Relaxed structures: P4/nmm BaHI(001) on Fd-3m Ge(111)

3 cells of BaHI(001) on 5 of Ge(111), with [110] along [1-21]; the film is strained by +3.9% and +0.0% in the plane and −1.8% along its normal. The learned potential PET-MAD placed the film on the substrate, for up to three pairs of terminations. DFT then relaxed up to 6 Å on each side of the interface, with the rest of the substrate held and the rest of the film rigid, and the same atoms of each slab alone.

The interface (18 Ba, 70 Ge, 23 H and 18 I atoms), relaxed in r2SCAN+rVV10:
129
Lattice="0 6.9296 0 -10.002 -3.4648 0 0 0 60.48" pbc="T T F"
H -7.991 -2.309 7.809
H -9.992 1.156 7.809
H -5.991 1.156 7.809
H -1.99 1.156 7.809
H -3.99 4.621 7.809
Ge -7.993 -2.308 9.35
Ge -9.993 1.157 9.35
Ge -5.992 1.157 9.35
Ge -1.992 1.157 9.35
Ge -3.992 4.622 9.35
Ge -9.994 -1.153 10.13
Ge -5.993 -1.153 10.13
Ge -7.994 2.312 10.13
Ge -3.993 2.312 10.13
Ge -1.992 5.776 10.13
Ge -9.995 -1.154 12.575
Ge -5.994 -1.154 12.575
Ge -7.994 2.31 12.575
Ge -3.993 2.311 12.575
Ge -1.993 5.775 12.575
Ge -7.995 0 13.397
Ge -3.994 0 13.397
Ge -9.995 3.465 13.397
Ge -5.994 3.465 13.397
Ge -1.993 3.465 13.397
Ge -8.002 0 15.846
Ge -4.001 0 15.846
Ge 0 0 15.846
Ge -6.001 3.465 15.846
Ge -2 3.465 15.846
Ge -8.002 -2.31 16.662
Ge -6.001 1.155 16.662
Ge -2 1.155 16.662
Ge -4.001 4.62 16.662
Ge 0 4.62 16.662
Ge -8.002 -2.31 19.112
Ge -6.001 1.155 19.112
Ge -2 1.155 19.112
Ge -4.001 4.62 19.112
Ge 0 4.62 19.112
Ge -6.001 -1.155 19.929
Ge -8.002 2.31 19.929
Ge -4.001 2.31 19.929
Ge 0 2.31 19.929
Ge -2 5.775 19.929
Ge -6.001 -1.155 22.379
Ge -8.002 2.31 22.379
Ge -4.001 2.31 22.379
Ge 0 2.31 22.379
Ge -2 5.775 22.379
Ge -8.002 0 23.196
Ge -4.001 0 23.196
Ge 0 0 23.196
Ge -6.001 3.465 23.196
Ge -2 3.465 23.196
Ge -7.98 0.006 25.634
Ge -4.004 -0.029 25.647
Ge -0.03 0.005 25.634
Ge -5.969 3.47 25.665
Ge -2.039 3.467 25.665
Ge -8.019 -2.319 26.419
Ge -10.001 1.144 26.422
Ge -5.984 1.15 26.484
Ge -2.032 1.147 26.486
Ge -4.007 4.629 26.611
Ge -7.904 -2.236 28.873
Ge -5.828 1.086 28.941
Ge -2.181 1.086 28.943
Ge -0.106 4.692 28.877
Ge -3.996 4.669 29.104
Ge -7.931 2.282 29.363
Ge -0.087 2.278 29.364
Ge -6.059 -1.132 30.054
Ge -4.011 2.342 30.06
Ge -1.957 5.798 30.068
I -7.515 2.423 32.173
I -0.522 2.425 32.175
I -4.021 -0.975 32.812
Ba -7.319 -1.015 33.616
Ba -4.022 2.459 33.621
Ba -0.725 5.915 33.614
H -9.021 -2.75 34.893
H -9.027 0.716 34.894
H -5.784 0.82 34.947
H -2.263 0.822 34.948
H -5.781 4.096 34.935
H -2.266 4.096 34.935
Ba -4.024 -1.001 36.268
Ba -7.381 2.455 36.303
Ba -0.666 2.455 36.302
I -7.358 -1.008 37.526
I -4.024 2.457 37.526
I -0.69 5.921 37.526
I -4.025 -1.009 39.955
I -7.359 2.456 39.955
I -0.691 2.456 39.955
Ba -7.36 -1.009 41.224
Ba -4.026 2.456 41.224
Ba -0.692 5.921 41.224
H -9.026 -2.738 42.521
H -9.028 0.724 42.522
H -5.692 0.727 42.521
H -2.36 0.724 42.522
H -5.694 4.189 42.522
H -2.358 4.191 42.521
Ba -4.025 -1.008 43.819
Ba -7.359 2.457 43.819
Ba -0.691 2.457 43.819
I -7.358 -1.008 45.088
I -4.024 2.457 45.088
I -0.69 5.921 45.088
I -4.025 -1.009 47.517
I -7.359 2.456 47.517
I -0.691 2.456 47.517
Ba -7.364 -1.007 48.758
Ba -4.03 2.457 48.758
Ba -0.696 5.922 48.758
H -9.033 -2.74 50.04
H -9.028 0.723 50.042
H -5.699 0.725 50.04
H -2.36 0.723 50.042
H -5.694 4.187 50.042
H -2.365 4.19 50.04
Ba -4.026 -1.007 51.3
Ba -7.36 2.458 51.3
Ba -0.692 2.458 51.3
I -7.358 -1.008 52.674
I -4.024 2.457 52.674
I -0.69 5.921 52.674

The strained slab of P4/nmm BaHI(001) alone (18 Ba, 18 H and 18 I atoms), relaxed in r2SCAN+rVV10:
54
Lattice="0 6.9296 0 -10.002 -3.4648 0 0 0 33.6" pbc="T T F"
I -4.027 -1.005 6.654
I -7.362 2.459 6.654
I -0.693 2.459 6.653
Ba -7.362 -1.003 7.995
Ba -4.027 2.461 7.994
Ba -0.693 5.926 7.995
H -9.028 -2.738 9.261
H -9.029 0.728 9.261
H -5.695 0.727 9.26
H -2.361 0.728 9.26
H -5.695 4.192 9.26
H -2.36 4.191 9.26
Ba -4.027 -1.005 10.526
Ba -7.361 2.46 10.528
Ba -0.693 2.46 10.528
I -7.36 -1.007 11.794
I -4.026 2.458 11.794
I -0.692 5.923 11.794
I -4.027 -1.007 14.223
I -7.361 2.457 14.223
I -0.693 2.458 14.223
Ba -7.362 -1.007 15.492
Ba -4.028 2.458 15.492
Ba -0.694 5.922 15.492
H -9.029 -2.737 16.789
H -9.03 0.726 16.79
H -5.695 0.728 16.789
H -2.362 0.726 16.79
H -5.696 4.191 16.79
H -2.361 4.193 16.789
Ba -4.027 -1.006 18.087
Ba -7.361 2.459 18.087
Ba -0.693 2.459 18.087
I -7.36 -1.007 19.357
I -4.026 2.458 19.357
I -0.692 5.923 19.357
I -4.027 -1.007 21.785
I -7.361 2.457 21.785
I -0.693 2.458 21.785
Ba -7.366 -1.006 23.026
Ba -4.032 2.459 23.026
Ba -0.698 5.924 23.026
H -9.036 -2.738 24.308
H -9.03 0.724 24.31
H -5.702 0.727 24.308
H -2.362 0.724 24.31
H -5.696 4.189 24.31
H -2.368 4.192 24.308
Ba -4.028 -1.005 25.568
Ba -7.362 2.46 25.568
Ba -0.694 2.46 25.568
I -7.36 -1.007 26.942
I -4.026 2.458 26.942
I -0.692 5.923 26.942
